Relaxed crystal structures

Zn(OH)Br (Pna21), relaxed in r2SCAN+rVV10:
{"group": "Pna2_1", "cell": {"a": 6.774, "b": 7.051, "c": 5.715}, "sites": [["Zn", "4a", 0.0465, 0.1084, 0], ["O", "4a", 0.0469, 0.1114, 0.3326], ["H", "4a", 0.1578, 0.177, 0.4011], ["Br", "4a", 0.372, 0.1223, 0.821]]}

Zn(OH)Br (P21), relaxed in r2SCAN+rVV10:
{"group": "P2_1", "cell": {"a": 7.026, "b": 5.726, "c": 6.767, "beta": 92.51}, "sites": [["Zn", "2a", 0.1057, 0.0017, 0.0414], ["Zn", "2a", 0.3905, 0, 0.551], ["O", "2a", 0.1143, 0.3325, 0.0595], ["O", "2a", 0.3891, 0.332, 0.5339], ["H", "2a", 0.1744, 0.3903, 0.181], ["H", "2a", 0.3164, 0.4078, 0.6334], ["Br", "2a", 0.1163, 0.8207, 0.369], ["Br", "2a", 0.3732, 0.8232, 0.875]]}

Zn(OH)Br (P212121), relaxed in r2SCAN+rVV10:
{"group": "P2_12_12_1", "cell": {"a": 5.887, "b": 5.233, "c": 9.282}, "sites": [["Zn", "4a", 0.0372, 0.7535, 0.6418], ["O", "4a", 0.1574, 0.4945, 0.7656], ["H", "4a", 0.2949, 0.5365, 0.8171], ["Br", "4a", 0.3452, 1.008, 0.5375]]}

Zn2(NH2)Cl3 (C2), relaxed in r2SCAN+rVV10:
{"group": "C2", "cell": {"a": 11.211, "b": 5.127, "c": 5.187, "beta": 116.24}, "sites": [["Zn", "4c", 0.8848, 0, 0.6645], ["N", "2a", 0, 0.2025, 0], ["H", "4c", 0.0574, 0.3235, 0.9454], ["Cl", "2b", 0, 0.7258, 0.5], ["Cl", "4c", 0.7489, 0.2103, 0.2443]]}

Zn2(NH2)Br3 (Pc), relaxed in r2SCAN+rVV10:
{"group": "Pn", "cell": {"a": 6.21, "b": 6.547, "c": 7.652, "beta": 90.41}, "sites": [["Zn", "2a", 0, 0.8195, 0.117], ["Zn", "2a", 0.4379, 0.6904, 0.8954], ["N", "2a", 0.3141, 0.8149, 0.1039], ["H", "2a", 0.3685, 0.9614, 0.1154], ["H", "2a", 0.3741, 0.7414, 0.2114], ["Br", "2a", 0.827, 0.6725, 0.8563], ["Br", "2a", 0.823, 0.1532, 0.119], ["Br", "2a", 0.8203, 0.6655, 0.3662]]}

Zn(OH)I (Cc), relaxed in r2SCAN+rVV10:
{"group": "Cc", "cell": {"a": 7.56, "b": 8.918, "c": 5.717, "beta": 116.87}, "sites": [["Zn", "4a", 0, 0.8923, 0], ["O", "4a", 0.0665, 0.0666, 0.222], ["H", "4a", 0.0927, 0.1534, 0.1409], ["I", "4a", 0.1035, 0.6501, 0.2831]]}

Zn2(NH2)F3 (Pc), relaxed in r2SCAN+rVV10:
{"group": "Pn", "cell": {"a": 5.314, "b": 4.629, "c": 7.024, "beta": 103.51}, "sites": [["Zn", "2a", 0, 0.938, 0.123], ["Zn", "2a", 0.4255, 0.5929, 0.9099], ["N", "2a", 0.315, 0.7255, 0.1354], ["H", "2a", 0.4645, 0.8499, 0.2087], ["H", "2a", 0.3147, 0.5516, 0.225], ["F", "2a", 0.7525, 0.7828, 0.8842], ["F", "2a", 0.817, 0.3008, 0.126], ["F", "2a", 0.8441, 0.8067, 0.3409]]}

Zn2(NH2)F3 (C2), relaxed in r2SCAN+rVV10:
{"group": "C2", "cell": {"a": 10.112, "b": 4.584, "c": 3.421, "beta": 100.93}, "sites": [["Zn", "4c", 0.1396, 0, 0.2415], ["N", "2a", 0, 0.2629, 0], ["H", "4c", 0.0307, 0.4004, 0.8019], ["F", "2b", 0, 0.7773, 0.5], ["F", "4c", 0.2464, 0.6465, 0.2452]]}

Zn2(NH2)F3 (P2221), relaxed in r2SCAN+rVV10:
{"group": "P222_1", "cell": {"a": 4.035, "b": 4.48, "c": 9.742}, "sites": [["Zn", "4e", 0.2396, 0.2144, 0.376], ["N", "2c", 0, 0.9636, 0.25], ["H", "4e", 0.1586, 0.1738, 0.8012], ["F", "2a", 0.4635, 0, 0], ["F", "2b", 0.944, 0.5, 0], ["F", "2d", 0.5, 0.4634, 0.25]]}

Zn2(NH2)F3 (Pc), relaxed in r2SCAN+rVV10:
{"group": "Pc", "cell": {"a": 5.314, "b": 4.625, "c": 7.762, "beta": 118.23}, "sites": [["Zn", "2a", 0, 0.0624, 0], ["Zn", "2a", 0.3614, 0.4066, 0.7868], ["N", "2a", 0.6971, 0.2747, 0.0123], ["H", "2a", 0.6209, 0.1502, 0.0856], ["H", "2a", 0.7866, 0.4488, 0.1016], ["F", "2a", 0.0087, 0.2171, 0.7614], ["F", "2a", 0.1859, 0.3008, 0.5033], ["F", "2a", 0.3736, 0.1933, 0.2179]]}

Zn2(NH2)F3 (Cm), relaxed in r2SCAN+rVV10:
{"group": "Cm", "cell": {"a": 9.352, "b": 3.965, "c": 5.328, "beta": 118.67}, "sites": [["Zn", "2a", 0, 0, 0], ["Zn", "2a", 0.2141, 0, 0.6761], ["N", "2a", 0.2188, 0, 0.3156], ["H", "4b", 0.2857, 0.2026, 0.3167], ["F", "2a", 0.4447, 0, 0.016], ["F", "2a", 0.7521, 0, 0.8161], ["F", "2a", 0.9947, 0, 0.6254]]}

Zn2(NH2)F3 (Cm), relaxed in HSE06:
{"group": "Cm", "cell": {"a": 9.746, "b": 4.098, "c": 6.103, "beta": 124.21}, "sites": [["Zn", "2a", 0, 0, 0], ["Zn", "2a", 0.2031, 0, 0.6699], ["N", "2a", 0.205, 0, 0.3506], ["H", "4b", 0.2759, 0.1954, 0.3732], ["F", "2a", 0.4428, 0, -0.0101], ["F", "2a", 0.751, 0, 0.7792], ["F", "2a", 1.0121, 0, 0.687]]}

Zn2(NH2)F3 (Cm), relaxed in PBEsol:
{"group": "Cm", "cell": {"a": 9.482, "b": 4.085, "c": 5.98, "beta": 124.37}, "sites": [["Zn", "2a", 0, 0, 0], ["Zn", "2a", 0.2002, 0, 0.6638], ["N", "2a", 0.2115, 0, 0.3503], ["H", "4b", 0.2864, 0.1989, 0.3785], ["F", "2a", 0.443, 0, -0.0023], ["F", "2a", 0.745, 0, 0.7804], ["F", "2a", -0.0021, 0, 0.6655]]}

Zn2(NH2)F3 (P21/m), relaxed in r2SCAN+rVV10:
{"group": "P2_1/m", "cell": {"a": 6.927, "b": 3.294, "c": 7.737, "beta": 100.75}, "sites": [["Zn", "2e", 0.8031, 0.25, 0.9443], ["Zn", "2e", 0.3329, 0.25, 0.6909], ["F", "2e", 0.0388, 0.25, 0.139], ["F", "2e", 0.3141, 0.25, 0.9495], ["F", "2e", 0.6183, 0.25, 0.7274], ["N", "2e", 0.7829, 0.25, 0.408], ["H", "2e", 0.776, 0.25, 0.5385], ["H", "2e", 0.9269, 0.25, 0.3976]]}

Zn2(NH2)F3 (Pnma), relaxed in r2SCAN+rVV10:
{"group": "Pnma", "cell": {"a": 14.095, "b": 3.277, "c": 7.89}, "sites": [["Zn", "4c", 0.0923, 0.25, 0.9643], ["Zn", "4c", 0.8213, 0.25, 0.6631], ["F", "4c", 0.9859, 0.25, 0.1339], ["F", "4c", 0.8468, 0.25, 0.9162], ["F", "4c", 0.1855, 0.25, 0.7892], ["N", "4c", 0.1275, 0.25, 0.4277], ["H", "4c", 0.1371, 0.25, 0.5559], ["H", "4c", 0.0564, 0.25, 0.4061]]}
